Relaxed structures: P42/mnm MoO2(101) on R-3m Bi(01-12)

4 cells of MoO2(101) on 5 of Bi(01-12), with [010] along [01-1-1]; the film is strained by +0.8% and −2.5% in the plane and +1.1% along its normal. The learned potential PET-MAD placed the film on the substrate, for up to three pairs of terminations. DFT then relaxed up to 6 Å on each side of the interface, with the rest of the substrate held and the rest of the film rigid, and the same atoms of each slab alone.

The interface (40 Bi, 40 Mo and 80 O atoms), relaxed in r2SCAN+rVV10:
160
Lattice="0 4.7916 0 -22.6184 0 0 0 0 36" pbc="T T F"
Bi -18.104 3.027 6.536
Bi -13.581 3.027 6.536
Bi -9.057 3.027 6.536
Bi -4.533 3.027 6.536
Bi -0.009 3.027 6.536
Bi -20.365 0.256 6.599
Bi -15.842 0.256 6.599
Bi -11.318 0.256 6.599
Bi -6.794 0.256 6.599
Bi -2.271 0.256 6.599
Bi -20.364 0.551 9.65
Bi -15.841 0.551 9.65
Bi -11.317 0.551 9.65
Bi -6.793 0.551 9.65
Bi -2.27 0.551 9.65
Bi -18.102 2.61 9.613
Bi -13.578 2.61 9.613
Bi -9.055 2.61 9.613
Bi -4.531 2.61 9.613
Bi -0.007 2.61 9.613
Bi -4.484 3.082 12.818
Bi -13.598 2.97 12.906
Bi -9.014 2.976 12.9
Bi -18.134 3.065 12.865
Bi -0.012 3.137 12.875
Bi -15.827 0.243 13.02
Bi -6.8 0.255 13.023
Bi -20.352 0.359 13.036
Bi -2.284 0.375 13.021
Bi -11.318 0.183 13.084
Bi -18.178 2.809 15.936
Bi 0.001 2.908 15.918
Bi -4.418 2.961 15.868
Bi -13.648 2.762 16.148
Bi -8.939 2.853 16.113
Bi -15.96 0.745 16.334
Bi -11.239 0.862 16.306
Bi -6.595 0.887 16.311
Bi -20.463 0.812 16.357
Bi -2.213 0.894 16.422
O -4.415 3.429 18.621
O -18.522 3.671 18.635
O -21.334 3.382 18.658
O -15.737 3.353 18.691
O -10.115 3.365 18.705
O -7.223 3.604 18.681
O -1.574 3.608 18.664
O -12.893 3.677 18.677
Mo -14.262 2.319 19.082
Mo -8.564 2.319 19.083
Mo -19.858 2.356 19.075
Mo -2.95 2.373 19.076
Mo -11.411 4.633 19.078
Mo -0.087 4.641 19.136
Mo -17.026 4.672 19.089
Mo -5.799 4.677 19.084
O -18.075 1.357 19.848
O -20.905 0.896 19.875
O -15.249 0.87 19.884
O -9.607 0.875 19.856
O -3.976 0.913 19.86
O -12.44 1.349 19.858
O -6.817 1.321 19.91
O -1.12 1.317 19.864
O -14.123 3.25 20.897
O -8.491 3.249 20.903
O -19.775 3.256 20.905
O -2.812 3.254 20.911
O -22.602 3.745 20.898
O -16.96 3.778 20.93
O -5.642 3.76 20.914
O -11.316 3.789 20.969
Mo -12.439 2.337 21.648
Mo -20.913 4.688 21.648
Mo -3.966 4.685 21.649
Mo -18.092 2.334 21.65
Mo -6.791 2.338 21.662
Mo -1.139 2.317 21.659
Mo -15.266 4.681 21.666
Mo -9.617 4.686 21.658
O -19.35 0.961 22.246
O -2.399 0.959 22.246
O -22.186 1.256 22.25
O -16.525 1.266 22.248
O -10.87 1.275 22.247
O -5.228 1.263 22.249
O -13.7 0.958 22.25
O -8.056 0.967 22.256
O -18.541 3.362 23.297
O -12.891 3.356 23.299
O -7.231 3.369 23.3
O -1.577 3.366 23.293
O -21.365 3.648 23.291
O -15.714 3.647 23.303
O -10.06 3.652 23.305
O -4.405 3.651 23.293
Mo -16.973 2.31 23.88
Mo -11.318 2.31 23.88
Mo -5.664 2.31 23.88
Mo -0.009 2.31 23.88
Mo -19.8 4.705 23.879
Mo -14.146 4.705 23.879
Mo -8.491 4.705 23.879
Mo -2.836 4.705 23.879
O -18.148 0.884 24.647
O -12.493 0.884 24.647
O -6.839 0.884 24.647
O -1.184 0.884 24.647
O -20.975 1.335 24.654
O -15.321 1.335 24.654
O -9.666 1.335 24.654
O -4.011 1.335 24.654
O -19.751 3.715 25.648
O -14.096 3.715 25.648
O -8.441 3.715 25.648
O -2.787 3.715 25.648
O -22.578 3.297 25.65
O -16.924 3.297 25.65
O -11.269 3.297 25.65
O -5.615 3.297 25.65
Mo -20.932 2.371 26.441
Mo -15.278 2.371 26.441
Mo -9.623 2.371 26.441
Mo -3.969 2.371 26.441
Mo -18.106 4.638 26.44
Mo -12.451 4.638 26.44
Mo -6.796 4.638 26.44
Mo -1.142 4.638 26.44
O -22.222 1.003 27.024
O -16.567 1.003 27.024
O -10.913 1.003 27.024
O -5.258 1.003 27.024
O -19.395 1.216 27.02
O -13.74 1.216 27.02
O -8.086 1.216 27.02
O -2.431 1.216 27.02
O -21.292 3.417 28.138
O -15.637 3.417 28.138
O -9.983 3.417 28.138
O -4.328 3.417 28.138
O -18.466 3.595 28.132
O -12.812 3.595 28.132
O -7.157 3.595 28.132
O -1.502 3.595 28.132
Mo -16.969 0.067 28.632
Mo -11.314 0.067 28.632
Mo -5.66 0.067 28.632
Mo -0.005 0.067 28.632
Mo -19.798 2.147 28.63
Mo -14.143 2.147 28.63
Mo -8.489 2.147 28.63
Mo -2.834 2.147 28.63
O -21.062 1.028 29.396
O -15.407 1.028 29.396
O -9.753 1.028 29.396
O -4.098 1.028 29.396
O -18.234 1.193 29.393
O -12.579 1.193 29.393
O -6.925 1.193 29.393
O -1.27 1.193 29.393

The strained slab of P42/mnm MoO2(101) alone (40 Mo and 80 O atoms), relaxed in r2SCAN+rVV10:
120
Lattice="0 4.7916 0 -22.6184 0 0 0 0 24" pbc="T T F"
O -21.308 3.416 6.627
O -15.653 3.416 6.627
O -9.999 3.416 6.627
O -4.344 3.416 6.627
O -18.48 3.537 6.627
O -12.826 3.537 6.627
O -7.171 3.537 6.627
O -1.517 3.537 6.627
Mo -19.875 2.374 7.187
Mo -14.22 2.374 7.187
Mo -8.565 2.374 7.187
Mo -2.911 2.375 7.187
Mo -17.047 4.579 7.187
Mo -11.392 4.579 7.187
Mo -5.738 4.579 7.187
Mo -0.083 4.579 7.187
O -20.88 0.896 7.872
O -15.226 0.896 7.872
O -9.571 0.896 7.872
O -3.917 0.896 7.872
O -18.053 1.266 7.871
O -12.399 1.265 7.872
O -6.744 1.266 7.871
O -1.089 1.265 7.872
O -19.741 3.274 8.904
O -14.086 3.274 8.904
O -8.432 3.274 8.904
O -2.777 3.274 8.905
O -22.569 3.679 8.905
O -16.914 3.679 8.905
O -11.26 3.679 8.905
O -5.605 3.679 8.905
Mo -18.101 2.279 9.698
Mo -12.447 2.279 9.698
Mo -6.792 2.279 9.698
Mo -1.137 2.279 9.698
Mo -20.929 4.673 9.698
Mo -15.274 4.673 9.698
Mo -9.62 4.673 9.698
Mo -3.965 4.673 9.698
O -19.363 0.944 10.277
O -13.709 0.944 10.277
O -8.054 0.944 10.277
O -2.4 0.944 10.277
O -22.191 1.217 10.277
O -16.536 1.217 10.277
O -10.882 1.217 10.277
O -5.227 1.217 10.277
O -18.533 3.345 11.313
O -12.879 3.345 11.313
O -7.224 3.345 11.313
O -1.569 3.345 11.313
O -21.361 3.607 11.313
O -15.706 3.607 11.313
O -10.052 3.607 11.313
O -4.397 3.607 11.313
Mo -16.976 2.279 11.909
Mo -11.321 2.279 11.909
Mo -5.667 2.279 11.909
Mo -0.012 2.279 11.909
Mo -19.803 4.675 11.909
Mo -14.148 4.675 11.909
Mo -8.494 4.675 11.909
Mo -2.839 4.675 11.909
O -18.151 0.853 12.677
O -12.496 0.853 12.677
O -6.841 0.853 12.677
O -1.187 0.853 12.677
O -20.978 1.304 12.684
O -15.323 1.304 12.684
O -9.669 1.304 12.684
O -4.014 1.304 12.684
O -22.581 3.266 13.68
O -16.927 3.266 13.68
O -11.272 3.266 13.68
O -5.617 3.266 13.68
O -19.753 3.684 13.678
O -14.099 3.684 13.678
O -8.444 3.684 13.678
O -2.789 3.684 13.678
Mo -20.935 2.34 14.471
Mo -15.28 2.34 14.471
Mo -9.626 2.34 14.471
Mo -3.971 2.34 14.471
Mo -18.108 4.607 14.47
Mo -12.454 4.607 14.47
Mo -6.799 4.607 14.47
Mo -1.145 4.607 14.47
O -19.398 1.185 15.049
O -13.743 1.185 15.049
O -8.088 1.185 15.049
O -2.434 1.185 15.049
O -22.225 0.972 15.054
O -16.57 0.972 15.054
O -10.916 0.972 15.054
O -5.261 0.972 15.054
O -21.295 3.386 16.168
O -15.64 3.386 16.168
O -9.985 3.386 16.168
O -4.331 3.386 16.168
O -18.469 3.564 16.162
O -12.814 3.564 16.162
O -7.16 3.564 16.162
O -1.505 3.564 16.162
Mo -16.971 0.036 16.662
Mo -11.317 0.036 16.662
Mo -5.662 0.036 16.662
Mo -0.008 0.036 16.662
Mo -19.8 2.116 16.66
Mo -14.146 2.116 16.66
Mo -8.491 2.116 16.66
Mo -2.837 2.116 16.66
O -21.065 0.997 17.426
O -15.41 0.997 17.426
O -9.755 0.997 17.426
O -4.101 0.997 17.426
O -18.237 1.162 17.423
O -12.582 1.162 17.423
O -6.927 1.162 17.423
O -1.273 1.162 17.423
